Relaxed structures: R-3 Pd20Te7(10-11) on Pmn21 Cu2ZnSiS4(110)

2 cells of Pd20Te7(10-11) on 2 of Cu2ZnSiS4(110), with [10-1-2] along [1-10]; the film is strained by +2.7% and −4.8% in the plane and +1.8% along its normal. The learned potential PET-MAD placed the film on the substrate, for up to three pairs of terminations. DFT then relaxed up to 6 Å on each side of the interface, with the rest of the substrate held and the rest of the film rigid, and the same atoms of each slab alone.

The interface (32 Cu, 80 Pd, 64 S, 16 Si, 28 Te and 16 Zn atoms), relaxed in r2SCAN+rVV10:
236
Lattice="0 9.6847 0 -12.1971 0 0 0 0 48" pbc="T T F"
S -8.429 2.814 6.742
S -2.331 2.814 6.742
S -11.426 5.22 7.25
S -5.327 5.22 7.25
Zn -6.304 3.181 7.422
Zn -0.205 3.181 7.422
Cu -9.317 4.635 7.671
Cu -3.218 4.635 7.671
S -8.469 9.221 7.83
S -2.37 9.221 7.83
S -11.253 1.41 8.24
S -5.154 1.41 8.24
Si -9.083 1.481 8.289
Si -2.984 1.481 8.289
Cu -6.392 9.257 8.5
Cu -0.294 9.257 8.5
S -8.175 5.851 9.139
S -2.077 5.851 9.139
Si -12.13 5.767 9.187
Si -6.032 5.767 9.187
S -11.35 7.716 9.588
S -5.252 7.716 9.588
Cu -9.068 7.932 9.573
Cu -2.97 7.932 9.573
S -8.401 2.167 10.245
Cu -6.115 2.218 10.173
S -2.303 2.167 10.245
Cu -0.017 2.218 10.173
S -11.456 4.353 10.66
Zn -9.107 4.367 10.678
S -5.357 4.353 10.66
Zn -3.008 4.367 10.678
Zn -12.157 8.439 11.662
S -8.379 8.405 11.675
Zn -6.058 8.439 11.662
S -2.281 8.405 11.675
Cu -9.166 0.831 11.96
Cu -3.067 0.831 11.96
S -11.426 0.943 12
S -5.328 0.943 12
Cu -6.117 5.018 12.708
Cu -0.018 5.018 12.708
S -8.377 5.072 12.813
S -2.279 5.072 12.813
S -11.243 7.02 13.214
S -5.144 7.02 13.214
Si -9.103 7.062 13.166
Si -3.004 7.062 13.166
Si -12.152 1.554 13.926
S -8.194 1.596 13.878
Si -6.053 1.554 13.926
S -2.095 1.596 13.878
S -11.426 3.543 14.279
S -5.328 3.543 14.279
Cu -9.166 3.598 14.385
Cu -3.067 3.598 14.385
S -8.377 7.673 15.093
S -2.279 7.673 15.093
Cu -6.117 7.785 15.133
Cu -0.018 7.785 15.133
S -11.445 0.226 15.441
S -5.346 0.226 15.441
Zn -9.11 0.194 15.477
Zn -3.012 0.194 15.477
Zn -12.16 4.214 16.416
Zn -6.061 4.214 16.416
S -8.395 4.182 16.453
S -2.297 4.182 16.453
Cu -9.166 6.308 16.76
Cu -3.067 6.308 16.76
S -11.426 6.42 16.8
S -5.328 6.42 16.8
Cu -6.117 0.81 17.508
Cu -0.018 0.81 17.508
S -8.377 0.864 17.614
S -2.279 0.864 17.614
S -11.243 2.812 18.015
S -5.144 2.812 18.015
Si -9.103 2.854 17.967
Si -3.004 2.854 17.967
Si -12.152 7.031 18.727
Si -6.053 7.031 18.727
S -8.194 7.073 18.679
S -2.095 7.073 18.679
S -11.426 9.02 19.08
S -5.328 9.02 19.08
Cu -9.166 9.075 19.185
Cu -3.067 9.075 19.185
S -2.3 3.429 19.922
S -8.375 3.451 19.898
Cu -6.119 3.586 19.917
Cu -0.05 3.562 19.907
Zn -9.118 5.646 20.225
S -11.442 5.671 20.206
S -5.336 5.702 20.236
Zn -3.001 5.641 20.26
Zn -6.062 0.056 21.214
Zn -12.177 9.66 21.222
S -8.412 0.011 21.256
S -2.313 9.649 21.291
S -11.474 2.192 21.552
Cu -9.194 2.154 21.615
S -5.322 2.272 21.6
Cu -3.051 2.11 21.721
Cu -0.052 6.188 22.26
S -8.326 6.341 22.314
Cu -6.07 6.307 22.306
S -2.299 6.265 22.402
Si -9.1 8.303 22.733
S -11.24 8.174 22.762
S -5.146 8.302 22.788
Si -2.994 8.265 22.796
Cu -9.338 4.734 23.446
Si -12.161 2.862 23.489
S -8.16 2.885 23.54
Si -6.003 2.977 23.525
S -2.098 2.771 23.709
S -11.47 4.809 23.882
Cu -3.103 4.768 23.967
S -5.353 4.942 23.98
Cu -0.25 9.104 24.399
Cu -6.111 9.321 24.553
S -11.31 1.319 24.724
S -8.29 8.768 24.65
S -2.395 8.861 24.719
S -5.124 1.635 24.91
Zn -8.984 1.345 25.02
Zn -3.146 2.536 26.017
Pd -4.678 5.157 26.342
Pd -1.954 4.774 26.459
Pd -2.889 7.513 26.724
Pd -6.138 1.475 27.021
Te -11.648 4.069 26.995
Te -5.529 8.507 27.036
Pd -8.521 9.559 27.004
Pd -11.063 1.317 27.074
Pd -8.779 2.838 27.119
Pd -0.119 6.83 27.211
Te -7.171 4.822 27.374
Te -1.001 9.38 27.711
Pd -3.529 0.524 27.833
Pd -9.713 5.603 27.871
Pd -1.431 2.411 28.045
Pd -4.144 3.235 28.302
Pd -7.546 7.282 28.345
Pd -10.352 8.272 28.547
Te -3.128 5.681 28.608
Te -9.092 1.068 29.163
Pd -6.563 0.022 29.337
Pd -6.987 2.867 29.297
Pd -0.638 4.936 29.264
Pd -10.571 3.267 29.358
Pd -5.627 5.381 29.436
Pd -4.278 7.954 29.398
Pd -1.365 7.661 29.638
Pd -11.798 0.674 29.675
Te -4.687 1.644 30.267
Pd -8.387 5.15 30.325
Te -10.781 6.414 30.257
Pd -2.337 0.488 30.405
Te -0.604 2.761 30.934
Pd -2.89 4.156 30.891
Te -6.569 7.462 30.929
Pd -8.894 8.876 30.97
Pd -5.619 3.712 31.617
Pd -11.689 8.508 31.623
Pd -6.9 1.153 31.912
Pd -0.801 5.995 31.912
Pd -10.354 1.542 31.96
Pd -10.798 4.257 32.011
Pd -4.255 6.384 31.96
Pd -4.699 9.099 32.011
Te -8.267 3.349 32.303
Te -2.168 8.191 32.303
Pd -0.963 0.89 32.801
Pd -3.668 1.872 32.771
Pd -7.062 5.732 32.801
Pd -9.767 6.715 32.771
Pd -1.403 3.644 33.365
Pd -7.502 8.487 33.365
Te -3.985 4.396 33.586
Te -10.083 9.238 33.586
Pd -8.419 1.49 34.358
Pd -6.269 3.307 34.443
Pd -2.321 6.332 34.358
Pd -0.171 8.149 34.443
Te -5.636 0.615 34.475
Pd -11.105 2.769 34.518
Te -11.735 5.457 34.475
Pd -5.006 7.611 34.518
Pd -8.955 4.579 34.595
Pd -2.856 9.421 34.595
Te -1.19 1.673 35.367
Te -7.288 6.515 35.367
Pd -3.77 2.419 35.589
Pd -9.869 7.261 35.589
Pd -10.421 0.314 36.06
Pd -4.322 5.157 36.06
Pd -1.601 4.152 36.251
Pd -7.699 8.994 36.251
Te -9.105 2.696 36.63
Te -3.006 7.538 36.63
Pd -6.567 1.79 36.839
Pd -0.469 6.633 36.839
Pd -4.39 0.001 36.98
Pd -7.072 4.538 37.003
Pd -10.488 4.843 36.98
Pd -0.973 9.38 37.003
Pd -11.788 2.282 37.416
Pd -5.689 7.124 37.416
Te -4.741 3.381 38.01
Te -10.84 8.223 38.01
Pd -2.422 1.86 38.076
Pd -8.521 6.702 38.076
Pd -9.018 0.895 38.47
Pd -2.919 5.737 38.47
Te -0.437 4.467 38.634
Te -6.536 9.309 38.634
Pd -7.308 3.055 39.358
Pd -1.209 7.897 39.358
Pd -11.737 0.451 39.523
Pd -5.638 5.294 39.523
Pd -4.78 1.27 39.61
Pd -10.195 3.301 39.59
Pd -10.879 6.112 39.61
Pd -4.096 8.143 39.59
Te -2.274 0.473 40.308
Pd -3.354 3.611 40.289
Te -8.373 5.315 40.308
Pd -9.453 8.454 40.289
Pd -0.745 2.69 40.428
Pd -6.844 7.532 40.428
Pd -7.411 0.705 40.772
Pd -1.313 5.547 40.772
Te -9.934 1.266 41.255
Te -3.835 6.108 41.255

The strained slab of R-3 Pd20Te7(10-11) alone (80 Pd and 28 Te atoms), relaxed in r2SCAN+rVV10:
108
Lattice="0 9.6847 0 -12.1971 0 0 0 0 28" pbc="T T F"
Pd -8.247 0.036 6.844
Te -11.765 3.933 6.788
Pd -2.148 4.878 6.844
Te -5.666 8.775 6.788
Pd -11.132 1.234 7.041
Pd -5.034 6.076 7.041
Pd -8.963 2.812 7.058
Pd -2.864 7.654 7.058
Pd -6.192 1.978 7.236
Pd -0.094 6.821 7.236
Te -7.176 4.607 7.446
Te -1.077 9.45 7.446
Pd -3.719 0.594 7.891
Pd -9.817 5.436 7.891
Pd -1.448 2.391 8.157
Pd -7.546 7.233 8.157
Pd -4.074 3.411 8.331
Pd -10.173 8.253 8.331
Te -9.205 0.948 8.997
Te -3.106 5.79 8.997
Pd -6.621 0.042 9.257
Pd -0.523 4.884 9.257
Pd -10.524 3.155 9.403
Pd -4.426 7.998 9.403
Pd -11.871 0.491 9.621
Pd -7.38 2.899 9.578
Pd -5.773 5.333 9.621
Pd -1.282 7.741 9.578
Te -4.742 1.685 10.151
Te -10.841 6.528 10.151
Pd -2.406 0.518 10.395
Pd -8.505 5.36 10.395
Te -0.544 2.668 10.89
Pd -2.84 4.042 10.945
Te -6.643 7.51 10.89
Pd -8.939 8.884 10.945
Pd -5.615 3.634 11.66
Pd -11.713 8.476 11.66
Pd -6.915 1.134 11.891
Pd -10.369 1.522 11.939
Pd -0.816 5.976 11.891
Pd -4.27 6.365 11.939
Pd -10.813 4.238 11.989
Pd -4.714 9.08 11.989
Te -8.282 3.33 12.282
Te -2.183 8.172 12.282
Pd -3.683 1.853 12.75
Pd -9.782 6.695 12.75
Pd -0.978 0.87 12.78
Pd -7.077 5.713 12.78
Pd -1.418 3.625 13.344
Pd -7.517 8.467 13.344
Te -3.999 4.376 13.565
Te -10.098 9.219 13.565
Pd -8.434 1.47 14.336
Pd -2.335 6.313 14.336
Pd -6.284 3.288 14.422
Pd -0.186 8.13 14.422
Te -5.651 0.596 14.454
Pd -11.12 2.749 14.497
Te -11.75 5.438 14.454
Pd -5.021 7.592 14.497
Pd -8.969 4.559 14.573
Pd -2.871 9.402 14.573
Te -1.205 1.654 15.345
Te -7.303 6.496 15.345
Pd -3.785 2.399 15.567
Pd -9.884 7.242 15.567
Pd -10.435 0.295 16.039
Pd -4.337 5.137 16.039
Pd -1.615 4.132 16.23
Pd -7.714 8.975 16.23
Te -9.12 2.677 16.609
Te -3.021 7.519 16.609
Pd -6.582 1.771 16.818
Pd -0.483 6.614 16.818
Pd -7.087 4.519 16.982
Pd -10.503 4.824 16.958
Pd -0.988 9.361 16.982
Pd -4.405 9.666 16.958
Pd -11.803 2.263 17.395
Pd -5.704 7.105 17.395
Te -4.756 3.361 17.988
Te -10.855 8.204 17.988
Pd -2.437 1.841 18.055
Pd -8.536 6.683 18.055
Pd -9.033 0.875 18.449
Pd -2.934 5.718 18.449
Te -0.452 4.447 18.612
Te -6.551 9.29 18.612
Pd -7.323 3.035 19.337
Pd -1.224 7.878 19.337
Pd -11.751 0.432 19.501
Pd -5.653 5.274 19.501
Pd -4.795 1.251 19.589
Pd -10.21 3.282 19.569
Pd -10.893 6.093 19.589
Pd -4.111 8.124 19.569
Te -2.289 0.454 20.287
Pd -3.369 3.592 20.268
Te -8.388 5.296 20.287
Pd -9.467 8.434 20.268
Pd -0.76 2.67 20.406
Pd -6.859 7.513 20.406
Pd -7.426 0.685 20.75
Pd -1.328 5.528 20.75
Te -9.948 1.246 21.234
Te -3.85 6.089 21.234

The interface (32 Cu, 80 Pd, 64 S, 16 Si, 28 Te and 16 Zn atoms), relaxed in r2SCAN+rVV10:
236
Lattice="0 9.6847 0 -12.1971 0 0 0 0 48" pbc="T T F"
S -8.429 2.814 6.959
S -2.331 2.814 6.959
S -11.426 5.22 7.468
S -5.327 5.22 7.468
Zn -6.304 3.181 7.639
Zn -0.205 3.181 7.639
Cu -9.317 4.635 7.888
Cu -3.218 4.635 7.888
S -8.469 9.221 8.047
S -2.37 9.221 8.047
S -11.253 1.41 8.458
S -5.154 1.41 8.458
Si -9.083 1.481 8.506
Si -2.984 1.481 8.506
Cu -6.392 9.257 8.718
Cu -0.294 9.257 8.718
Si -12.13 5.767 9.404
Si -6.032 5.767 9.404
S -8.175 5.851 9.356
S -2.077 5.851 9.356
S -11.35 7.716 9.806
S -5.252 7.716 9.806
Cu -9.068 7.932 9.79
Cu -2.97 7.932 9.79
Cu -6.115 2.218 10.39
Cu -0.017 2.218 10.39
S -8.401 2.167 10.463
S -2.303 2.167 10.463
S -11.456 4.353 10.878
Zn -9.107 4.367 10.896
S -5.357 4.353 10.878
Zn -3.008 4.367 10.896
Zn -12.157 8.439 11.88
S -8.379 8.405 11.893
Zn -6.058 8.439 11.88
S -2.281 8.405 11.893
Cu -9.166 0.831 12.177
Cu -3.067 0.831 12.177
S -11.426 0.943 12.217
S -5.328 0.943 12.217
Cu -6.117 5.018 12.925
Cu -0.018 5.018 12.925
S -8.377 5.072 13.031
S -2.279 5.072 13.031
S -11.243 7.02 13.432
S -5.144 7.02 13.432
Si -9.103 7.062 13.384
Si -3.004 7.062 13.384
Si -12.152 1.554 14.144
S -8.194 1.596 14.096
Si -6.053 1.554 14.144
S -2.095 1.596 14.096
S -11.426 3.543 14.497
S -5.328 3.543 14.497
Cu -9.166 3.598 14.602
Cu -3.067 3.598 14.602
S -8.377 7.673 15.31
S -2.279 7.673 15.31
Cu -6.117 7.785 15.35
Cu -0.018 7.785 15.35
S -11.445 0.226 15.658
Zn -9.11 0.194 15.695
S -5.346 0.226 15.658
Zn -3.012 0.194 15.695
Zn -12.16 4.214 16.633
Zn -6.061 4.214 16.633
S -8.395 4.182 16.67
S -2.297 4.182 16.67
Cu -9.166 6.308 16.978
Cu -3.067 6.308 16.978
S -11.426 6.42 17.018
S -5.328 6.42 17.018
Cu -6.117 0.81 17.726
Cu -0.018 0.81 17.726
S -8.377 0.864 17.831
S -2.279 0.864 17.831
S -11.243 2.812 18.232
S -5.144 2.812 18.232
Si -9.103 2.854 18.184
Si -3.004 2.854 18.184
Si -12.152 7.031 18.944
Si -6.053 7.031 18.944
S -8.194 7.073 18.896
S -2.095 7.073 18.896
S -11.426 9.02 19.297
S -5.328 9.02 19.297
Cu -9.166 9.075 19.403
Cu -3.067 9.075 19.403
S -2.272 3.449 20.115
S -8.378 3.45 20.118
Cu -6.125 3.625 20.117
Cu -0.015 3.562 20.139
S -11.444 5.691 20.439
Zn -9.108 5.649 20.461
Zn -3.002 5.649 20.495
S -5.333 5.727 20.476
Zn -12.185 9.653 21.421
S -2.325 9.645 21.514
S -8.37 9.662 21.466
Zn -6.029 9.68 21.469
S -11.418 2.144 21.749
S -5.333 2.235 21.737
Cu -9.146 2.12 21.847
Cu -3.069 2.124 21.835
S -8.281 6.327 22.54
Cu -0.094 6.275 22.468
Cu -6.009 6.327 22.584
S -2.332 6.25 22.679
Si -9.072 8.284 22.937
S -11.221 8.23 22.974
Si -2.994 8.254 23.003
S -5.144 8.346 23.185
Si -12.093 2.888 23.646
Si -6.02 2.95 23.65
Cu -9.211 4.634 23.633
S -2.051 2.966 23.698
S -8.163 2.728 23.813
S -11.371 4.829 23.927
S -5.365 4.867 24.207
Cu -3.1 4.909 24.58
Cu -12.102 9.203 24.775
S -2.154 8.746 24.927
S -8.405 8.772 24.917
S -5.181 1.574 25.066
S -11.388 1.599 25.219
Cu -6.12 9.01 25.241
Zn -2.678 1.402 25.256
Zn -8.954 1.364 25.755
Pd -3.312 7.094 26.434
Pd -0.519 7.189 26.4
Pd -4.046 3.264 26.492
Pd -10.193 8.416 26.546
Pd -6.686 2.475 26.668
Pd -1.8 4.795 26.954
Te -11.354 5.004 27.035
Pd -12.161 2.428 27.339
Pd -8.916 6.089 27.325
Pd -9.297 3.349 27.389
Pd -6.263 7.102 27.385
Pd -7.354 0.069 27.513
Te -4.647 9.1 27.499
Pd -2.412 0.977 27.687
Te -6.897 4.572 28.078
Te -0.183 9.267 28.088
Pd -9.941 0.864 28.288
Pd -4.27 5.396 28.349
Pd -4.908 1.742 28.841
Te -2.711 3.289 28.858
Pd -11.181 6.826 28.895
Pd -1.794 6.95 28.996
Te -8.713 8.11 28.976
Pd -7.662 2.198 29.39
Pd -0.225 4.351 29.49
Pd -0.784 1.723 30.022
Pd -8.97 4.714 29.993
Pd -6.217 9.171 29.98
Pd -6.848 6.521 30.098
Pd -2.842 9.428 30.078
Te -10.411 2.534 30.269
Te -4.219 7.221 30.287
Pd -5.721 4.036 30.525
Pd -12.146 8.841 30.703
Pd -9.013 0.213 30.906
Pd -2.771 5.022 30.877
Pd -3.582 2.269 31.294
Pd -9.775 7.148 31.316
Te -0.172 6.267 31.374
Te -6.16 1.592 31.513
Pd -10.637 4.412 32.301
Pd -4.539 9.255 32.301
Te -1.756 0.445 32.418
Pd -8.488 2.595 32.386
Te -7.854 5.287 32.418
Pd -2.389 7.437 32.386
Pd -11.173 1.323 32.537
Pd -1.126 3.133 32.461
Pd -5.074 6.166 32.537
Pd -7.224 7.976 32.461
Te -3.408 4.229 33.309
Te -9.507 9.071 33.309
Pd -5.988 3.483 33.531
Pd -12.087 8.326 33.531
Pd -6.427 0.725 34.095
Pd -3.725 1.706 34.129
Pd -0.329 5.567 34.095
Pd -9.823 6.549 34.129
Te -11.322 3.187 34.594
Te -5.223 8.029 34.594
Pd -9.239 1.371 34.937
Pd -8.786 4.088 34.884
Pd -3.141 6.214 34.937
Pd -2.688 8.93 34.884
Pd -0.485 0.991 34.989
Pd -6.584 5.833 34.989
Pd -1.77 3.501 35.285
Pd -7.868 8.343 35.285
Te -6.917 2.56 35.891
Pd -4.531 3.931 35.901
Te -0.819 7.402 35.891
Pd -10.63 8.774 35.901
Pd -4.873 0.034 36.587
Pd -10.972 4.876 36.587
Te -2.727 1.497 36.67
Te -8.826 6.34 36.67
Pd -7.572 0.449 37.322
Pd -1.473 5.292 37.322
Pd -0.224 2.682 37.453
Pd -6.323 7.525 37.453
Pd -9.013 3.011 37.678
Pd -6.931 4.779 37.654
Pd -2.914 7.853 37.678
Pd -0.833 9.621 37.654
Te -10.466 0.824 37.83
Te -4.367 5.666 37.83
Pd -5.57 2.323 38.044
Pd -11.668 7.166 38.044
Pd -3.066 3.334 38.533
Pd -9.165 8.177 38.533
Pd -4.018 0.455 39.409
Pd -10.117 5.298 39.409
Te -0.476 4.329 39.63
Te -6.575 9.171 39.63
Pd -1.387 1.569 39.931
Pd -10.867 2.542 39.851
Pd -7.485 6.412 39.931
Pd -4.769 7.384 39.851
Pd -8.71 0.976 39.953
Pd -5.326 4.531 40.002
Pd -2.611 5.818 39.953
Pd -11.425 9.373 40.002
Te -8.04 3.713 40.151
Te -1.941 8.555 40.151
Pd -6.165 1.916 40.621
Pd -0.066 6.758 40.621
Te -3.684 2.679 41.063
Te -9.782 7.521 41.063

The strained slab of R-3 Pd20Te7(10-11) alone (80 Pd and 28 Te atoms), relaxed in r2SCAN+rVV10:
108
Lattice="0 9.6847 0 -12.1971 0 0 0 0 28" pbc="T T F"
Te -0.091 0.662 6.641
Te -6.189 5.504 6.641
Te -4.846 0.478 7.003
Te -10.945 5.321 7.003
Pd -4.618 3.217 7.181
Pd -10.717 8.06 7.181
Pd -7.316 0.999 7.763
Pd -0.139 3.054 7.83
Pd -1.217 5.841 7.763
Pd -6.238 7.896 7.83
Pd -2.467 1.287 7.931
Pd -8.565 6.13 7.931
Pd -9.521 3.347 8.006
Pd -3.423 8.19 8.006
Pd -6.899 3.93 8.49
Pd -0.8 8.772 8.49
Pd -10.579 0.84 8.618
Pd -4.48 5.682 8.618
Te -2.567 3.791 8.721
Te -8.666 8.633 8.721
Pd -5.032 1.7 9.378
Pd -11.131 6.542 9.378
Pd -7.98 2.078 10.063
Pd -1.882 6.92 10.063
Pd -0.816 1.687 10.266
Pd -6.914 6.529 10.266
Pd -0.453 4.409 10.35
Pd -8.939 4.715 10.354
Pd -6.552 9.252 10.35
Pd -2.84 9.557 10.355
Te -10.537 2.638 10.563
Te -4.439 7.48 10.563
Pd -9.397 0.011 11.051
Pd -5.98 4.075 11.051
Pd -3.299 4.853 11.051
Pd -12.079 8.917 11.051
Pd -3.529 2.226 11.651
Pd -9.628 7.069 11.651
Te -6.109 1.608 11.895
Te -0.01 6.45 11.895
Pd -10.604 4.445 12.639
Pd -4.506 9.287 12.639
Pd -8.455 2.627 12.724
Pd -2.356 7.47 12.724
Te -1.723 0.477 12.756
Pd -1.093 3.166 12.8
Te -7.822 5.32 12.756
Pd -7.192 8.008 12.8
Pd -11.14 1.356 12.876
Pd -5.041 6.198 12.876
Te -3.375 4.262 13.648
Te -9.474 9.104 13.648
Pd -5.955 3.516 13.87
Pd -12.054 8.358 13.87
Pd -6.395 0.757 14.434
Pd -0.296 5.6 14.434
Pd -3.692 1.739 14.467
Pd -9.79 6.581 14.467
Te -11.289 3.219 14.932
Te -5.19 8.062 14.932
Pd -8.754 4.12 15.223
Pd -2.655 8.962 15.223
Pd -0.452 1.023 15.328
Pd -9.207 1.404 15.276
Pd -6.551 5.865 15.328
Pd -3.108 6.246 15.276
Pd -1.737 3.533 15.624
Pd -7.835 8.376 15.624
Te -6.884 2.592 16.23
Pd -4.498 3.964 16.24
Te -0.786 7.435 16.23
Pd -10.597 8.806 16.24
Pd -4.84 0.067 16.925
Pd -10.939 4.909 16.925
Te -2.695 1.53 17.008
Te -8.793 6.372 17.008
Pd -7.539 0.482 17.661
Pd -1.44 5.324 17.661
Pd -0.191 2.715 17.791
Pd -6.29 7.557 17.791
Pd -8.98 3.043 18.017
Pd -6.899 4.812 17.993
Pd -2.881 7.886 18.017
Pd -0.8 9.654 17.993
Te -10.433 0.856 18.168
Te -4.334 5.699 18.168
Pd -5.537 2.356 18.383
Pd -11.635 7.198 18.383
Pd -3.033 3.367 18.872
Pd -9.132 8.209 18.872
Pd -3.985 0.488 19.747
Pd -10.084 5.33 19.747
Te -0.443 4.362 19.968
Te -6.542 9.204 19.968
Pd -10.834 2.575 20.19
Pd -4.736 7.417 20.19
Pd -8.677 1.008 20.292
Pd -1.354 1.602 20.269
Pd -5.293 4.563 20.34
Pd -2.578 5.851 20.292
Pd -7.452 6.444 20.269
Pd -11.392 9.406 20.34
Te -8.007 3.745 20.49
Te -1.908 8.588 20.49
Pd -6.132 1.948 20.96
Pd -0.033 6.791 20.96
Te -3.651 2.712 21.402
Te -9.75 7.554 21.402

The interface (32 Cu, 80 Pd, 64 S, 16 Si, 28 Te and 16 Zn atoms), relaxed in r2SCAN+rVV10:
236
Lattice="0 9.6847 0 -12.1971 0 0 0 0 48" pbc="T T F"
S -8.429 2.814 6.813
S -2.331 2.814 6.813
S -11.426 5.22 7.322
S -5.327 5.22 7.322
Zn -6.304 3.181 7.493
Zn -0.205 3.181 7.493
Cu -9.317 4.635 7.742
Cu -3.218 4.635 7.742
S -8.469 9.221 7.901
S -2.37 9.221 7.901
S -11.253 1.41 8.312
S -5.154 1.41 8.312
Si -9.083 1.481 8.36
Si -2.984 1.481 8.36
Cu -6.392 9.257 8.572
Cu -0.294 9.257 8.572
S -8.175 5.851 9.21
S -2.077 5.851 9.21
Si -12.13 5.767 9.258
Si -6.032 5.767 9.258
Cu -9.068 7.932 9.644
Cu -2.97 7.932 9.644
S -11.35 7.716 9.66
S -5.252 7.716 9.66
Cu -6.115 2.218 10.244
Cu -0.017 2.218 10.244
S -8.401 2.167 10.317
S -2.303 2.167 10.317
S -11.456 4.353 10.731
Zn -9.107 4.367 10.749
S -5.357 4.353 10.731
Zn -3.008 4.367 10.749
Zn -12.157 8.439 11.734
S -8.379 8.405 11.747
Zn -6.058 8.439 11.734
S -2.281 8.405 11.747
Cu -9.166 0.831 12.031
Cu -3.067 0.831 12.031
S -11.426 0.943 12.071
S -5.328 0.943 12.071
Cu -6.117 5.018 12.779
Cu -0.018 5.018 12.779
S -8.377 5.072 12.885
S -2.279 5.072 12.885
Si -9.103 7.062 13.238
Si -3.004 7.062 13.238
S -11.243 7.02 13.285
S -5.144 7.02 13.285
S -8.194 1.596 13.95
S -2.095 1.596 13.95
Si -12.152 1.554 13.997
Si -6.053 1.554 13.997
S -11.426 3.543 14.35
S -5.328 3.543 14.35
Cu -9.166 3.598 14.456
Cu -3.067 3.598 14.456
S -8.377 7.673 15.164
S -2.279 7.673 15.164
Cu -6.117 7.785 15.204
Cu -0.018 7.785 15.204
S -11.445 0.226 15.512
Zn -9.11 0.194 15.548
S -5.346 0.226 15.512
Zn -3.012 0.194 15.548
Zn -12.16 4.214 16.487
S -8.395 4.182 16.524
Zn -6.061 4.214 16.487
S -2.297 4.182 16.524
Cu -9.166 6.308 16.831
Cu -3.067 6.308 16.831
S -11.426 6.42 16.872
S -5.328 6.42 16.872
Cu -6.117 0.81 17.579
Cu -0.018 0.81 17.579
S -8.377 0.864 17.685
S -2.279 0.864 17.685
Si -9.103 2.854 18.038
Si -3.004 2.854 18.038
S -11.243 2.812 18.086
S -5.144 2.812 18.086
Si -12.152 7.031 18.798
Si -6.053 7.031 18.798
S -8.194 7.073 18.75
S -2.095 7.073 18.75
S -11.426 9.02 19.151
S -5.328 9.02 19.151
Cu -9.166 9.075 19.257
Cu -3.067 9.075 19.257
S -2.26 3.442 19.97
S -8.395 3.464 19.977
Cu -12.187 3.572 20.032
Cu -6.141 3.559 19.983
Zn -3.009 5.632 20.297
S -11.438 5.718 20.33
S -5.341 5.676 20.277
Zn -9.104 5.685 20.37
Zn -12.148 0.028 21.299
S -2.291 0.01 21.282
S -8.406 9.652 21.329
Zn -6.073 9.656 21.281
S -5.334 2.164 21.6
Cu -9.187 2.095 21.652
Cu -3.057 2.148 21.717
S -11.441 2.227 21.749
Cu -6.181 6.218 22.306
Cu -12.139 6.301 22.428
S -2.217 6.306 22.397
S -8.417 6.341 22.537
Si -2.966 8.282 22.728
S -5.114 8.183 22.813
Si -9.093 8.361 22.894
S -11.248 8.352 22.958
Si -6.066 2.848 23.501
Cu -3.262 4.697 23.535
S -8.226 2.831 23.565
S -2.074 2.839 23.662
Si -12.106 2.951 23.688
S -5.429 4.803 23.897
Cu -9.253 4.8 24.039
S -11.496 4.909 24.099
Cu -6.239 9.168 24.42
S -2.204 8.857 24.624
S -8.375 8.918 24.824
Cu -12.17 9.308 24.825
S -5.35 1.43 24.976
Zn -2.945 1.339 25.217
S -11.4 1.713 25.341
Zn -8.946 1.512 25.381
Pd -1.379 7.371 26.514
Pd -6.496 2.57 26.741
Te -8.638 4.708 26.683
Te -10.963 7.709 26.744
Te -4.126 3.872 26.771
Pd -0.282 0.129 27.533
Pd -11.914 2.918 27.515
Pd -2.447 1.989 27.611
Pd -8.347 7.182 27.604
Pd -6.29 5.17 27.747
Pd -9.105 2.398 27.8
Pd -3.609 6.266 27.82
Pd -5.69 8.086 27.818
Te -3.108 9.044 27.762
Te -1.079 5.149 28.143
Te -7.448 0.323 28.183
Pd -10.597 5.588 28.345
Pd -4.92 1.126 28.674
Pd -10.265 8.698 29.09
Pd -0.599 7.508 29.265
Pd -6.835 2.949 29.447
Pd -4.219 3.845 29.375
Te -11.501 1.347 29.633
Pd -1.807 0.408 29.972
Pd -1.356 3.199 29.951
Pd -8.088 5.344 30.006
Te -5.519 6.292 29.961
Pd -10.219 3.532 30.134
Pd -7.514 8.111 30.11
Pd -4.018 8.405 30.177
Pd -8.842 1.006 30.328
Pd -2.599 5.851 30.383
Pd -12.112 5.378 31.02
Te -9.947 6.873 31.002
Te -3.746 1.928 31.052
Pd -6.113 0.647 31.15
Te -7.986 3.079 31.74
Te -1.782 7.913 31.718
Pd -11.687 9.355 31.659
Pd -5.638 4.422 31.752
Pd -2.822 4.039 32.372
Pd -8.92 8.881 32.372
Pd -1.543 1.527 32.67
Pd -10.286 1.916 32.718
Pd -7.642 6.369 32.67
Pd -4.188 6.758 32.718
Pd -9.842 4.631 32.768
Pd -3.744 9.473 32.768
Te -0.176 3.723 33.061
Te -6.275 8.565 33.061
Pd -4.775 2.246 33.529
Pd -10.873 7.088 33.529
Pd -7.48 1.264 33.559
Pd -1.381 6.106 33.559
Pd -7.04 4.018 34.123
Pd -0.941 8.861 34.123
Te -4.458 4.769 34.344
Te -10.557 9.612 34.344
Pd -0.024 1.863 35.116
Pd -6.122 6.706 35.116
Te -2.807 0.989 35.233
Pd -2.174 3.681 35.201
Te -8.905 5.831 35.233
Pd -8.272 8.523 35.201
Pd -9.535 3.143 35.276
Pd -3.437 7.985 35.276
Pd -5.587 0.11 35.353
Pd -11.686 4.952 35.353
Te -7.118 2.246 36.223
Te -1.019 7.088 36.223
Pd -4.534 2.715 36.466
Pd -10.632 7.558 36.466
Pd -10.266 0.61 36.817
Pd -4.168 5.453 36.817
Pd -1.746 1.977 37.454
Te -11.471 2.963 37.475
Pd -1.36 4.8 37.54
Pd -7.845 6.819 37.454
Te -5.372 7.805 37.475
Pd -7.458 9.643 37.54
Pd -3.765 0.164 37.55
Pd -9.863 5.006 37.55
Pd -8.799 2.534 38.169
Pd -2.701 7.376 38.169
Pd -6.814 4.462 38.315
Pd -0.716 9.304 38.315
Pd -5.824 1.798 38.736
Pd -11.922 6.641 38.736
Te -3.494 3.756 38.852
Te -9.593 8.598 38.852
Pd -10.906 1.197 39.538
Pd -4.808 6.039 39.538
Pd -0.935 3.106 39.87
Pd -7.034 7.948 39.87
Pd -3.157 1.397 40.004
Pd -10.566 3.88 39.971
Pd -9.255 6.239 40.004
Pd -4.467 8.723 39.971
Pd -8.187 0.761 40.174
Pd -2.089 5.603 40.174
Pd -8.006 3.396 40.581
Pd -1.907 8.239 40.581
Pd -5.244 3.531 40.779
Pd -11.343 8.373 40.779
Te -0.793 0.791 41.107
Te -6.891 5.633 41.107
Te -5.791 0.905 41.207
Te -11.89 5.747 41.207
